Relaxed crystal structures

KV10S4 (P4/mmm), relaxed in r2SCAN:
{"group": "P4/mmm", "cell": {"a": 4.382, "c": 12.765}, "sites": [["K", "1a", 0, 0, 0], ["S", "4i", 0, 0.5, 0.1915], ["V", "2g", 0, 0, 0.2713], ["V", "2h", 0.5, 0.5, 0.2688], ["V", "4i", 0, 0.5, 0.3892], ["V", "1b", 0, 0, 0.5], ["V", "1d", 0.5, 0.5, 0.5]]}

RbV18S4 (P4/mmm), relaxed in r2SCAN:
{"group": "P4/mmm", "cell": {"a": 4.334, "c": 18.95}, "sites": [["Rb", "1a", 0, 0, 0], ["S", "4i", 0, 0.5, 0.1374], ["V", "2g", 0, 0, 0.1923], ["V", "2h", 0.5, 0.5, 0.191], ["V", "4i", 0, 0.5, 0.2707], ["V", "2g", 0, 0, 0.3458], ["V", "2h", 0.5, 0.5, 0.3456], ["V", "4i", 0, 0.5, 0.4231], ["V", "1b", 0, 0, 0.5], ["V", "1d", 0.5, 0.5, 0.5]]}

CsV14S4 (P4/mmm), relaxed in r2SCAN:
{"group": "P4/mmm", "cell": {"a": 4.356, "c": 16.352}, "sites": [["Cs", "1a", 0, 0, 0], ["S", "4i", 0, 0.5, 0.1706], ["V", "2g", 0, 0, 0.2335], ["V", "2h", 0.5, 0.5, 0.2319], ["V", "4i", 0, 0.5, 0.3246], ["V", "2g", 0, 0, 0.4117], ["V", "2h", 0.5, 0.5, 0.4116], ["V", "2e", 0, 0.5, 0.5]]}

RbV12S4 (Cmmm), relaxed in r2SCAN:
{"group": "Cmmm", "cell": {"a": 4.355, "b": 29.126, "c": 4.355}, "sites": [["Rb", "2a", 0, 0, 0], ["S", "4j", 0, 0.0894, 0.5], ["S", "4i", 0, 0.4106, 0], ["V", "4i", 0, 0.1247, 0], ["V", "4j", 0, 0.3763, 0.5], ["V", "4j", 0, 0.1759, 0.5], ["V", "4i", 0, 0.324, 0], ["V", "4i", 0, 0.2248, 0], ["V", "4j", 0, 0.2751, 0.5]]}

NaV11S2 (P4/mmm), relaxed in r2SCAN:
{"group": "P4/mmm", "cell": {"a": 3.071, "c": 20.754}, "sites": [["Na", "1a", 0, 0, 0], ["S", "2h", 0.5, 0.5, 0.097], ["V", "2g", 0, 0, 0.1502], ["V", "2h", 0.5, 0.5, 0.221], ["V", "2g", 0, 0, 0.2886], ["V", "2h", 0.5, 0.5, 0.359], ["V", "2g", 0, 0, 0.4293], ["V", "1d", 0.5, 0.5, 0.5]]}

V3B4S (P-6m2), relaxed in r2SCAN:
{"group": "P-6m2", "cell": {"a": 3.024, "c": 9.117}, "sites": [["V", "1a", 0, 0, 0], ["V", "2g", 0, 0, 0.3239], ["B", "2h", "1/3", "2/3", 0.1645], ["B", "2i", "2/3", "1/3", 0.1645], ["S", "1d", "1/3", "2/3", 0.5]]}

RbV16S4 (Cmmm), relaxed in r2SCAN:
{"group": "Cmmm", "cell": {"a": 4.344, "b": 34.947, "c": 4.334}, "sites": [["Rb", "2a", 0, 0, 0], ["S", "4j", 0, 0.0746, 0.5], ["S", "4i", 0, 0.4257, 0], ["V", "4i", 0, 0.1042, 0], ["V", "4j", 0, 0.3965, 0.5], ["V", "4j", 0, 0.1468, 0.5], ["V", "4i", 0, 0.3536, 0], ["V", "4i", 0, 0.1875, 0], ["V", "4j", 0, 0.3126, 0.5], ["V", "4j", 0, 0.2293, 0.5], ["V", "4i", 0, 0.271, 0]]}

V9S (Cmcm), relaxed in r2SCAN:
{"group": "Cmcm", "cell": {"a": 3.031, "b": 29.377, "c": 5.991}, "sites": [["V", "4a", 0, 0, 0], ["V", "4c", 0, 0.5505, 0.25], ["V", "4c", 0, 0.4497, 0.25], ["V", "8f", 0, 0.1019, 0.0005], ["V", "4c", 0, 0.6504, 0.25], ["V", "4c", 0, 0.3494, 0.25], ["V", "8f", 0, 0.2034, -0.0052], ["S", "4c", 0, 0.7349, 0.25]]}

V5Re4S (Cmcm), relaxed in r2SCAN:
{"group": "Cmcm", "cell": {"a": 3.038, "b": 29.766, "c": 6.03}, "sites": [["V", "4a", 0, 0, 0], ["Re", "4c", 0, 0.551, 0.25], ["Re", "4c", 0, 0.4495, 0.25], ["V", "8f", 0, 0.1012, -0.0006], ["Re", "4c", 0, 0.6505, 0.25], ["Re", "4c", 0, 0.3483, 0.25], ["V", "8f", 0, 0.2042, -0.0073], ["S", "4c", 0, 0.7358, 0.25]]}

V5W4S (Cmcm), relaxed in PBEsol:
{"group": "Cmcm", "cell": {"a": 3.068, "b": 29.666, "c": 6.14}, "sites": [["V", "4a", 0, 0, 0], ["W", "4c", 0, 0.5513, 0.25], ["W", "4c", 0, 0.4486, 0.25], ["W", "8f", 0, 0.1052, -0.0007], ["V", "4c", 0, 0.6549, 0.25], ["V", "4c", 0, 0.344, 0.25], ["V", "8f", 0, 0.2064, -0.0016], ["S", "4c", 0, 0.7358, 0.25]]}

V5W4S (Amm2), relaxed in PBEsol:
{"group": "Amm2", "cell": {"a": 3.082, "b": 3.063, "c": 29.67}, "sites": [["V", "2a", 0, 0, 0], ["W", "2b", 0.5, 0, 0.5515], ["W", "2b", 0.5, 0, 0.4488], ["W", "2a", 0, 0, 0.1052], ["W", "2a", 0, 0, 0.8948], ["V", "2b", 0.5, 0, 0.6549], ["V", "2b", 0.5, 0, 0.3443], ["V", "2a", 0, 0, 0.2066], ["V", "2a", 0, 0, 0.7955], ["S", "2b", 0.5, 0, 0.7379]]}

V4W5S (Cmcm), relaxed in PBEsol:
{"group": "Cmcm", "cell": {"a": 3.092, "b": 29.871, "c": 6.172}, "sites": [["V", "4a", 0, 0, 0], ["W", "4c", 0, 0.5505, 0.25], ["W", "4c", 0, 0.4489, 0.25], ["W", "8f", 0, 0.104, 0.0025], ["V", "4c", 0, 0.6543, 0.25], ["W", "4c", 0, 0.3438, 0.25], ["V", "8f", 0, 0.2069, -0.0025], ["S", "4c", 0, 0.7351, 0.25]]}

V5Re4S (Cmcm), relaxed in PBEsol:
{"group": "Cmcm", "cell": {"a": 3.017, "b": 29.569, "c": 6.002}, "sites": [["V", "4a", 0, 0, 0], ["Re", "4c", 0, 0.5512, 0.25], ["Re", "4c", 0, 0.4494, 0.25], ["V", "8f", 0, 0.1013, -0.001], ["Re", "4c", 0, 0.6506, 0.25], ["Re", "4c", 0, 0.3482, 0.25], ["V", "8f", 0, 0.2049, -0.0071], ["S", "4c", 0, 0.7358, 0.25]]}

V5W4S (Cmcm), relaxed in r2SCAN:
{"group": "Cmcm", "cell": {"a": 3.089, "b": 29.904, "c": 6.166}, "sites": [["V", "4a", 0, 0, 0], ["W", "4c", 0, 0.5512, 0.25], ["W", "4c", 0, 0.4486, 0.25], ["W", "8f", 0, 0.1048, -0.0006], ["V", "4c", 0, 0.6546, 0.25], ["V", "4c", 0, 0.3444, 0.25], ["V", "8f", 0, 0.2059, -0.002], ["S", "4c", 0, 0.7358, 0.25]]}

CsV14S4 (P4/mmm), relaxed in PBEsol:
{"group": "P4/mmm", "cell": {"a": 4.286, "c": 16.163}, "sites": [["Cs", "1a", 0, 0, 0], ["S", "4i", 0, 0.5, 0.1683], ["V", "2g", 0, 0, 0.2322], ["V", "2h", 0.5, 0.5, 0.2305], ["V", "4i", 0, 0.5, 0.3229], ["V", "2g", 0, 0, 0.4094], ["V", "2h", 0.5, 0.5, 0.4094], ["V", "2e", 0, 0.5, 0.5]]}

V5W4S (Cmcm), relaxed in r2SCAN:
{"group": "Cmcm", "cell": {"a": 3.136, "b": 9.703, "c": 18.704}, "sites": [["V", "4c", 0, 0.1402, 0.25], ["V", "8f", 0, 0.4468, 0.3206], ["V", "8f", 0, 0.7457, 0.3689], ["W", "8f", 0, 0.0512, 0.419], ["W", "8f", 0, 0.3495, 0.4731], ["S", "4c", 0, 0.8295, 0.25]]}
